Relaxed surfaces of Mo2V2O11 (Pmmn)

Miller indices refer to the conventional cell with roughly a = 25.7 Å, b = 3.6 Å, c = 4.0 Å. A slab's termination, or an adsorbate's site, needn't be the most stable one. Unless it was free, the lattice is the bulk crystal's, which may come from another functional.

A (100) slab (4 Mo, 22 O and 4 V atoms), relaxed in r2SCAN+rVV10:
30
Lattice="3.6041 0 0 0 4.0156 0 0 0 39.2886" pbc="T T F"
O 2.703 2.996 7.288
Mo 2.703 3.247 8.94
O 2.703 0.952 9.088
O 0.901 2.864 9.505
O 2.703 2.834 11.188
O 0.901 0.871 11.533
V 0.901 2.455 11.574
O 0.901 2.813 13.3
V 0.901 2.454 15.027
O 0.901 0.87 15.065
O 2.703 2.834 15.412
O 0.901 2.863 17.09
O 2.703 0.951 17.497
Mo 2.703 3.251 17.652
O 2.703 3.003 19.309
O 0.901 1.012 19.98
Mo 0.901 0.764 21.637
O 0.901 3.065 21.791
O 2.703 1.152 22.198
O 0.901 1.182 23.876
O 2.703 3.146 24.223
V 2.703 1.562 24.262
O 2.703 1.202 25.988
V 2.703 1.56 27.715
O 2.703 3.144 27.755
O 0.901 1.181 28.1
O 2.703 1.152 29.783
O 0.901 3.064 30.2
Mo 0.901 0.769 30.349
O 0.901 1.02 32.001

A (100) slab (8 Mo, 44 O and 8 V atoms), relaxed in r2SCAN+rVV10 with the first 32 atoms held:
60
Lattice="3.6041 0 0 0 4.0156 0 0 0 64.6728" pbc="T T F"
O 2.703 3.003 19.307
O 0.901 1.013 19.982
Mo 0.901 0.764 21.639
O 0.901 3.063 21.79
O 2.703 1.151 22.201
O 0.901 1.18 23.879
O 2.703 3.144 24.226
V 2.703 1.56 24.264
O 2.703 1.2 25.99
V 2.703 1.56 27.717
O 2.703 3.144 27.755
O 0.901 1.18 28.102
O 2.703 1.151 29.78
O 0.901 3.063 30.19
Mo 0.901 0.764 30.342
O 0.901 1.013 31.999
O 2.703 3.003 32.674
Mo 2.703 3.252 34.331
O 2.703 0.952 34.482
O 0.901 2.864 34.893
O 2.703 2.836 36.571
O 0.901 0.871 36.918
V 0.901 2.456 36.956
O 0.901 2.815 38.682
O 0.901 0.871 40.447
V 0.901 2.456 40.409
O 2.703 2.836 40.794
O 0.901 2.864 42.472
O 2.703 0.952 42.883
Mo 2.703 3.252 43.034
O 2.703 3.003 44.691
O 0.901 1.013 45.366
O 2.703 2.996 7.285
Mo 2.703 3.246 8.938
O 2.703 0.951 9.087
O 0.901 2.863 9.503
O 2.703 2.834 11.186
O 0.901 0.871 11.531
V 0.901 2.455 11.572
O 0.901 2.813 13.298
V 0.901 2.454 15.025
O 0.901 0.87 15.064
O 2.703 2.834 15.41
O 0.901 2.863 17.089
O 2.703 0.951 17.496
Mo 2.703 3.251 17.65
Mo 0.901 0.764 47.023
O 0.901 3.065 47.177
O 2.703 1.152 47.584
O 0.901 1.182 49.263
V 2.703 1.562 49.648
O 2.703 3.146 49.609
O 2.703 1.202 51.375
V 2.703 1.56 53.101
O 2.703 3.145 53.142
O 0.901 1.181 53.487
O 2.703 1.152 55.17
O 0.901 3.065 55.586
Mo 0.901 0.769 55.735
O 0.901 1.019 57.387
